Relaxed structures from a DFT study of the reaction SiH4(g) + H* → SiH3* + H2(g) (exchange with a surface group; the molecule's H atom bonds to the surface group's H atom, and the rest of the molecule stays on the surface) at a surface P atom on H-covered GaP(001)-2×2

They can include metastable forms and reference structures, such as a clean host or a free molecule. Learned potentials proposed many of the starting structures, and made any amorphous part.

A slab (Ga24H20P32Si), relaxed in r2SCAN+rVV10 with the first 28 atoms held:
77
Lattice="10.8736 0 0 0 10.8736 0 0 0 27.5" pbc="T T F"
H 0.59 0.59 6
H 6.027 0.59 6
H 2.128 2.128 6
H 7.565 2.128 6
H 4.846 4.846 6
H 10.283 4.846 6
H 0.59 6.027 6
H 6.027 6.027 6
H 2.128 7.565 6
H 7.565 7.565 6
H 4.846 10.283 6
H 10.283 10.283 6
P 1.359 1.359 6.929
P 6.796 1.359 6.929
P 4.078 4.078 6.929
P 9.514 4.078 6.929
P 1.359 6.796 6.929
P 6.796 6.796 6.929
P 4.078 9.514 6.929
P 9.514 9.514 6.929
Ga 2.718 0 8.288
Ga 8.155 0 8.288
Ga 0 2.718 8.288
Ga 5.437 2.718 8.288
Ga 2.718 5.437 8.288
Ga 8.155 5.437 8.288
Ga 0 8.155 8.288
Ga 5.437 8.155 8.288
P 9.466 1.433 9.65
P 6.868 4.03 9.641
P 1.351 4.113 9.643
P 1.432 9.466 9.639
P 6.789 9.548 9.643
P 4.114 1.349 9.651
P 9.549 6.787 9.651
P 4.03 6.87 9.65
Ga 0.033 0.024 10.84
Ga 5.469 5.463 10.842
Ga 2.771 2.776 10.895
Ga 8.208 8.214 10.899
Ga 5.475 0.022 11.127
Ga 0.036 5.459 11.126
Ga 8.206 2.785 11.166
Ga 2.77 8.222 11.165
P 1.392 1.39 12.138
P 6.827 6.83 12.143
P 4.131 4.125 12.169
P 9.57 9.565 12.171
P 6.836 1.398 12.574
P 9.563 4.126 12.605
P 1.397 6.835 12.571
P 4.126 9.562 12.605
Ga 2.69 0.26 13.725
Ga 0.107 2.534 13.723
Ga 5.269 2.82 13.732
Ga 2.965 5.416 13.72
Ga 8.125 5.699 13.726
Ga 5.546 7.978 13.729
Ga 10.707 8.256 13.732
Ga 8.412 10.859 13.726
P 2.032 3.483 14.837
P 7.476 8.926 14.836
P 6.203 4.753 14.854
P 0.769 10.188 14.852
P 3.602 1.914 15.15
P 4.626 6.319 15.147
P 10.071 0.886 15.161
P 9.04 7.353 15.152
H 1.693 3.82 16.168
H 6.538 4.437 16.192
H 7.146 9.274 16.166
H 1.11 9.859 16.185
H 4.743 8.942 17.339
H 6.421 7.249 17.775
Si 5.248 7.963 18.333
H 4.177 7.002 18.684
H 5.669 8.698 19.55

A slab (Ga24H20P32Si), relaxed in r2SCAN+rVV10 with the first 28 atoms held:
77
Lattice="10.8736 0 0 0 10.8736 0 0 0 27.5" pbc="T T F"
H 0.59 0.59 6
H 6.027 0.59 6
H 2.128 2.128 6
H 7.565 2.128 6
H 4.846 4.846 6
H 10.283 4.846 6
H 0.59 6.027 6
H 6.027 6.027 6
H 2.128 7.565 6
H 7.565 7.565 6
H 4.846 10.283 6
H 10.283 10.283 6
P 1.359 1.359 6.929
P 6.796 1.359 6.929
P 4.078 4.078 6.929
P 9.514 4.078 6.929
P 1.359 6.796 6.929
P 6.796 6.796 6.929
P 4.078 9.514 6.929
P 9.514 9.514 6.929
Ga 2.718 0 8.288
Ga 8.155 0 8.288
Ga 0 2.718 8.288
Ga 5.437 2.718 8.288
Ga 2.718 5.437 8.288
Ga 8.155 5.437 8.288
Ga 0 8.155 8.288
Ga 5.437 8.155 8.288
P 9.464 1.434 9.65
P 6.868 4.029 9.641
P 1.352 4.111 9.642
P 1.431 9.466 9.641
P 6.789 9.548 9.642
P 4.115 1.349 9.651
P 9.551 6.786 9.651
P 4.028 6.871 9.65
Ga 0.031 0.025 10.839
Ga 5.468 5.461 10.84
Ga 2.77 2.776 10.897
Ga 8.209 8.214 10.898
Ga 5.475 0.02 11.125
Ga 0.037 5.457 11.125
Ga 8.205 2.785 11.167
Ga 2.769 8.222 11.166
P 1.392 1.39 12.138
P 6.83 6.827 12.137
P 4.129 4.126 12.169
P 9.566 9.566 12.172
P 6.835 1.396 12.575
P 9.564 4.125 12.604
P 1.397 6.834 12.573
P 4.127 9.563 12.603
Ga 2.689 0.26 13.723
Ga 0.109 2.536 13.723
Ga 5.269 2.819 13.727
Ga 2.968 5.418 13.725
Ga 8.127 5.697 13.723
Ga 5.55 7.977 13.721
Ga 10.707 8.257 13.728
Ga 8.41 10.858 13.731
P 2.034 3.484 14.838
P 6.206 4.75 14.846
P 7.473 8.922 14.841
P 0.77 10.188 14.851
P 3.603 1.915 15.146
P 4.636 6.321 15.144
P 9.041 7.352 15.145
P 10.073 0.887 15.158
H 1.694 3.814 16.171
H 6.538 4.429 16.183
H 7.131 9.245 16.174
H 1.108 9.864 16.185
H 6.795 6.87 17.661
H 5.151 5.236 18.364
Si 5.725 6.573 18.645
H 4.669 7.609 18.572
H 6.312 6.571 20.008

A slab (Ga24H18P32Si), relaxed in r2SCAN+rVV10 with the first 28 atoms held:
75
Lattice="10.8736 0 0 0 10.8736 0 0 0 27.5" pbc="T T F"
H 0.59 0.59 6
H 6.027 0.59 6
H 2.128 2.128 6
H 7.565 2.128 6
H 4.846 4.846 6
H 10.283 4.846 6
H 0.59 6.027 6
H 6.027 6.027 6
H 2.128 7.565 6
H 7.565 7.565 6
H 4.846 10.283 6
H 10.283 10.283 6
P 1.359 1.359 6.929
P 6.796 1.359 6.929
P 4.078 4.078 6.929
P 9.514 4.078 6.929
P 1.359 6.796 6.929
P 6.796 6.796 6.929
P 4.078 9.514 6.929
P 9.514 9.514 6.929
Ga 2.718 0 8.288
Ga 8.155 0 8.288
Ga 0 2.718 8.288
Ga 5.437 2.718 8.288
Ga 2.718 5.437 8.288
Ga 8.155 5.437 8.288
Ga 0 8.155 8.288
Ga 5.437 8.155 8.288
P 4.112 1.351 9.648
P 9.461 1.438 9.648
P 6.865 4.032 9.644
P 1.352 4.109 9.644
P 9.55 6.788 9.649
P 1.434 9.464 9.641
P 6.79 9.549 9.645
P 4.03 6.868 9.65
Ga 0.028 0.027 10.822
Ga 2.793 2.796 10.901
Ga 5.465 5.464 10.859
Ga 8.19 8.193 10.902
Ga 5.47 0.026 11.12
Ga 0.033 5.461 11.12
Ga 8.206 2.784 11.168
Ga 2.771 8.219 11.167
P 1.409 1.379 12.122
P 4.147 4.121 12.193
P 6.837 6.809 12.159
P 9.577 9.55 12.158
P 6.799 1.429 12.574
P 9.532 4.16 12.603
P 1.409 6.816 12.57
P 4.145 9.551 12.599
Ga 0.202 2.682 13.624
Ga 8.263 10.766 13.633
Ga 2.761 0.293 13.698
Ga 3.033 5.455 13.748
Ga 5.513 7.913 13.742
Ga 10.674 8.184 13.705
Ga 5.362 2.967 13.829
Ga 7.98 5.604 13.822
P 2.071 3.503 14.847
P 7.453 8.884 14.848
P 0.844 10.113 14.802
P 10.134 0.824 14.85
P 3.623 1.927 15.144
P 9.027 7.33 15.145
P 6.292 4.666 15.193
P 4.679 6.281 15.213
H 1.656 3.799 16.166
H 7.142 9.284 16.168
H 1.048 9.927 16.192
Si 9.769 1.221 17.029
H 8.726 2.273 17.081
H 0.159 1.684 17.65
H 9.305 10.843 17.672
